Relaxed structures from a DFT study of one Zr atom on free-standing monolayer 1H-MoS2 with a 21.8° tilt boundary of pentagons and heptagons, with S-S bonds

They can include metastable forms and reference structures, such as a clean host or a free molecule. Learned potentials proposed many of the starting structures, and made any amorphous part.

A slab (Mo40S80Zr), relaxed in r2SCAN+rVV10:
121
Lattice="16.932 0 0 0 20.971 0 0 0 17" pbc="T T F"
S 5.483 8.992 6.541
S 13.898 9.033 6.532
S 5.504 11.911 6.513
S 13.922 11.939 6.519
S 2.386 12.728 6.535
S 2.364 8.169 6.582
S 10.8 8.166 6.6
S 8.424 10.464 6.641
S 16.86 10.472 6.609
S 10.842 12.799 6.582
S 7.962 13.806 6.643
S 16.397 13.771 6.615
S 4.859 14.896 6.63
S 1.845 15.884 6.633
S 10.227 4.953 6.732
S 4.802 6.005 6.718
S 13.231 6.051 6.693
S 7.912 7.12 6.688
S 16.372 7.186 6.665
S 13.283 14.94 6.665
S 10.297 16.008 6.694
S 15.748 16.949 6.731
S 7.321 16.982 6.702
S 4.244 17.901 6.676
S 6.652 19.942 6.707
S 3.695 0.008 6.768
S 6.569 1.061 6.765
S 15.121 1.132 6.842
S 4.123 3.028 6.818
S 12.643 3.025 6.785
S 7.235 3.972 6.775
S 15.716 4.049 6.813
S 1.791 4.969 6.773
S 12.716 17.979 6.772
S 1.236 18.982 6.795
S 9.733 19.225 6.843
S 9.67 1.721 6.88
S 15.167 20.011 6.855
S 12.24 20.969 6.872
S 1.171 1.699 7.163
Mo 3.762 9.318 8.131
Mo 12.197 9.333 8.143
Mo 6.511 10.466 8.138
Mo 14.95 10.489 8.127
Mo 3.776 11.613 8.108
Mo 12.224 11.653 8.137
Mo 0.625 12.264 8.123
Mo 2.973 6.445 8.243
Mo 11.401 6.417 8.232
Mo 6.085 7.38 8.209
Mo 14.527 7.425 8.189
Mo 0.605 8.701 8.152
Mo 9.054 8.66 8.178
Mo 9.09 12.286 8.158
Mo 6.124 13.547 8.153
Mo 14.566 13.563 8.158
Mo 3.02 14.478 8.162
Mo 11.459 14.561 8.207
Mo 0.064 15.476 8.194
Mo 8.514 15.549 8.225
Mo 5.48 16.563 8.23
Mo 5.412 4.359 8.339
Mo 13.85 4.437 8.321
Mo 8.459 5.397 8.282
Mo 0.009 5.51 8.287
Mo 13.924 16.566 8.284
Mo 2.479 17.525 8.267
Mo 10.904 17.683 8.321
Mo 7.922 18.669 8.323
Mo 4.808 19.519 8.318
Mo 1.914 20.621 8.328
Mo 4.749 1.403 8.412
Mo 13.276 1.445 8.442
Mo 7.869 2.294 8.379
Mo 10.848 3.279 8.351
Mo 16.407 18.552 8.396
Mo 13.34 19.556 8.443
Mo 10.465 20.946 8.412
Mo 16.296 2.506 8.546
Mo 2.396 3.356 8.462
S 16.854 10.498 9.648
S 16.363 7.317 9.74
S 8.397 10.482 9.67
S 5.47 11.895 9.743
S 2.386 12.668 9.714
S 10.841 12.727 9.745
S 7.937 13.74 9.709
S 16.409 13.7 9.689
S 4.845 14.818 9.725
S 10.234 5.065 9.844
S 4.801 6.129 9.809
S 13.216 6.181 9.79
S 7.905 7.215 9.755
S 2.359 8.296 9.753
S 10.809 8.257 9.76
S 5.452 9.064 9.77
S 13.892 9.094 9.765
S 13.925 11.911 9.754
S 13.287 14.826 9.761
S 1.848 15.767 9.77
S 10.276 15.898 9.807
S 15.781 16.75 9.831
S 7.297 16.887 9.814
S 9.674 1.779 9.891
S 7.257 4.058 9.895
S 15.65 4.331 9.922
S 1.788 5.206 9.879
S 4.268 17.802 9.86
S 12.684 17.828 9.929
S 1.303 18.818 9.925
S 9.704 19.142 9.87
S 3.634 20.876 9.925
S 6.609 1.027 10.014
S 4.205 3.095 9.995
S 12.619 3.152 9.961
S 6.626 19.891 9.96
S 12.214 20.96 10.011
S 15.071 1.338 10.086
S 15.165 19.612 10.164
S 1.065 2.37 10.306
Zr 0.267 0.067 10.487

A slab (Mo40S80Zr, net moment 2 μB), relaxed in r2SCAN+rVV10:
121
Lattice="16.932 0 0 0 20.971 0 0 0 17" pbc="T T F"
S 3.824 0 6.856
S 12.341 0.001 6.933
S 6.689 1.049 6.874
S 15.129 1.455 6.85
S 4.195 3.07 6.909
S 12.656 3.141 6.921
S 7.278 4.018 6.938
S 15.701 4.355 6.91
S 10.24 5.047 6.937
S 1.807 5.059 6.942
S 4.815 6.074 6.947
S 13.208 6.172 6.934
S 16.372 7.317 6.948
S 2.364 8.23 6.904
S 10.776 8.245 6.898
S 5.446 9.045 6.877
S 13.873 9.075 6.869
S 5.445 11.925 6.877
S 13.873 11.896 6.869
S 2.363 12.74 6.905
S 10.775 12.727 6.898
S 16.371 13.654 6.949
S 13.207 14.8 6.935
S 4.813 14.895 6.948
S 1.805 15.91 6.943
S 10.238 15.926 6.937
S 15.7 16.616 6.911
S 7.275 16.949 6.937
S 12.654 17.832 6.922
S 4.192 17.899 6.909
S 15.128 19.516 6.851
S 6.685 19.916 6.873
S 1.179 1.78 7.03
S 9.756 1.768 6.991
S 7.899 7.186 6.955
S 8.367 10.485 6.97
S 16.833 10.486 6.963
S 7.898 13.783 6.955
S 1.178 19.191 7.03
S 9.751 19.207 6.992
Mo 2.2 0 8.499
Mo 10.557 0.004 8.498
Zr 16.329 0 8.503
Mo 4.841 1.42 8.498
Mo 13.352 1.506 8.499
Mo 7.948 2.301 8.497
Mo 16.277 2.711 8.498
Mo 2.417 3.315 8.497
Mo 10.879 3.325 8.496
Mo 5.439 4.368 8.495
Mo 13.86 4.529 8.495
Mo 8.467 5.423 8.494
Mo 0.033 5.602 8.494
Mo 2.987 6.441 8.493
Mo 11.39 6.471 8.493
Mo 6.081 7.402 8.492
Mo 14.519 7.469 8.492
Mo 0.606 8.736 8.491
Mo 9.035 8.681 8.491
Mo 3.737 9.335 8.491
Mo 12.165 9.342 8.49
Mo 6.477 10.485 8.491
Mo 14.925 10.486 8.491
Mo 3.736 11.635 8.491
Mo 12.164 11.629 8.49
Mo 0.605 12.234 8.492
Mo 9.034 12.289 8.491
Mo 14.518 13.503 8.492
Mo 6.079 13.568 8.493
Mo 2.986 14.528 8.494
Mo 11.388 14.5 8.493
Mo 0.031 15.369 8.495
Mo 8.466 15.547 8.494
Mo 13.858 16.443 8.496
Mo 5.437 16.601 8.496
Mo 10.877 17.648 8.496
Mo 2.415 17.655 8.498
Mo 16.276 18.261 8.499
Mo 7.944 18.664 8.497
Mo 4.838 19.549 8.498
Mo 13.35 19.466 8.499
S 1.179 1.781 9.967
S 9.756 1.77 10.003
S 1.807 5.063 10.048
S 4.815 6.077 10.04
S 7.899 7.189 10.03
S 16.371 7.32 10.037
S 8.367 10.485 10.012
S 16.832 10.485 10.02
S 16.37 13.651 10.038
S 7.898 13.781 10.03
S 4.813 14.892 10.041
S 1.805 15.907 10.049
S 1.178 19.19 9.967
S 9.751 19.206 10.002
S 3.825 0 10.141
S 12.34 0.001 10.064
S 6.691 1.049 10.121
S 15.127 1.459 10.15
S 4.196 3.072 10.085
S 12.655 3.144 10.072
S 7.278 4.02 10.053
S 15.701 4.359 10.081
S 10.24 5.05 10.052
S 13.208 6.175 10.052
S 2.364 8.233 10.079
S 10.776 8.247 10.084
S 5.446 9.046 10.105
S 13.872 9.076 10.112
S 5.445 11.923 10.105
S 13.872 11.895 10.113
S 2.363 12.737 10.08
S 10.775 12.724 10.084
S 13.206 14.796 10.052
S 10.239 15.923 10.052
S 15.699 16.613 10.082
S 7.276 16.947 10.054
S 12.653 17.829 10.072
S 4.193 17.897 10.086
S 15.126 19.513 10.15
S 6.686 19.915 10.122

A slab (Mo40S80Zr), relaxed in r2SCAN+rVV10:
121
Lattice="16.932 0 0 0 20.971 0 0 0 17" pbc="T T F"
S 2.373 8.177 6.513
S 10.828 8.172 6.515
S 5.472 9.028 6.454
S 13.924 9.027 6.465
S 5.471 11.939 6.45
S 13.923 11.94 6.461
S 2.372 12.791 6.507
S 10.826 12.795 6.509
S 6.589 1.05 6.64
S 7.261 3.994 6.641
S 1.802 4.988 6.645
S 10.254 4.979 6.617
S 4.813 6.036 6.602
S 13.27 6.034 6.621
S 7.925 7.157 6.576
S 16.392 7.177 6.589
S 8.413 10.484 6.558
S 16.87 10.483 6.558
S 7.923 13.813 6.569
S 16.39 13.791 6.582
S 4.811 14.934 6.594
S 13.268 14.936 6.613
S 1.8 15.984 6.636
S 10.253 15.992 6.609
S 7.259 16.978 6.633
S 6.587 19.924 6.637
S 4.157 3.039 6.676
S 12.669 3.022 6.708
S 15.739 4.018 6.73
S 15.737 16.954 6.721
S 4.155 17.935 6.669
S 12.667 17.952 6.701
S 3.669 0.002 6.758
S 12.214 0.002 6.789
S 9.687 1.744 6.759
S 9.686 19.231 6.755
S 15.112 19.914 6.85
S 15.113 1.06 6.853
S 1.178 1.763 6.909
S 1.177 19.212 6.906
Mo 2.99 6.424 8.149
Mo 11.428 6.412 8.142
Mo 6.095 7.399 8.103
Mo 14.554 7.408 8.118
Mo 0.613 8.692 8.086
Mo 9.069 8.674 8.085
Mo 3.767 9.324 8.059
Mo 12.216 9.322 8.069
Mo 6.5 10.485 8.06
Mo 14.957 10.485 8.067
Mo 3.765 11.645 8.056
Mo 12.214 11.647 8.065
Mo 0.612 12.279 8.081
Mo 9.067 12.297 8.08
Mo 6.093 13.571 8.096
Mo 14.551 13.562 8.111
Mo 2.987 14.547 8.14
Mo 11.426 14.558 8.134
Mo 7.884 2.308 8.245
Mo 10.848 3.303 8.241
Mo 5.435 4.378 8.202
Mo 8.478 5.422 8.159
Mo 0.043 5.481 8.191
Mo 0.04 15.49 8.182
Mo 8.476 15.549 8.15
Mo 5.433 16.592 8.194
Mo 13.883 16.559 8.242
Mo 10.846 17.668 8.233
Mo 7.883 18.663 8.24
Mo 10.43 0 8.315
Mo 4.784 1.424 8.3
Mo 2.417 3.347 8.293
Mo 13.886 4.411 8.251
Mo 2.414 17.624 8.286
Mo 4.783 19.547 8.296
Mo 1.988 0.001 8.42
Mo 13.239 1.437 8.389
Mo 16.333 2.434 8.424
Mo 16.331 18.537 8.418
Mo 13.237 19.533 8.385
S 7.916 7.227 9.648
S 8.393 10.487 9.586
S 16.858 10.487 9.589
S 7.914 13.746 9.641
S 10.232 5.082 9.739
S 4.828 6.131 9.693
S 13.246 6.161 9.711
S 16.389 7.282 9.664
S 2.378 8.271 9.673
S 10.821 8.25 9.673
S 5.458 9.069 9.686
S 13.908 9.076 9.696
S 5.456 11.904 9.682
S 13.906 11.897 9.691
S 2.377 12.702 9.667
S 10.82 12.722 9.667
S 16.387 13.69 9.657
S 4.825 14.84 9.685
S 13.243 14.81 9.702
S 10.229 15.889 9.73
S 9.664 1.818 9.779
S 7.273 4.074 9.759
S 15.741 4.258 9.831
S 1.814 5.14 9.776
S 1.811 15.831 9.767
S 15.739 16.711 9.823
S 7.27 16.896 9.751
S 4.23 17.834 9.848
S 9.663 19.151 9.775
S 3.777 -0.002 9.931
S 12.144 -0.002 9.943
S 6.647 1.058 9.891
S 1.314 1.919 9.945
S 4.232 3.135 9.855
S 12.583 3.175 9.872
S 12.581 17.793 9.865
S 1.312 19.049 9.94
S 6.646 19.91 9.888
S 14.951 1.472 10.131
S 14.95 19.495 10.127
Zr 16.763 20.968 10.55
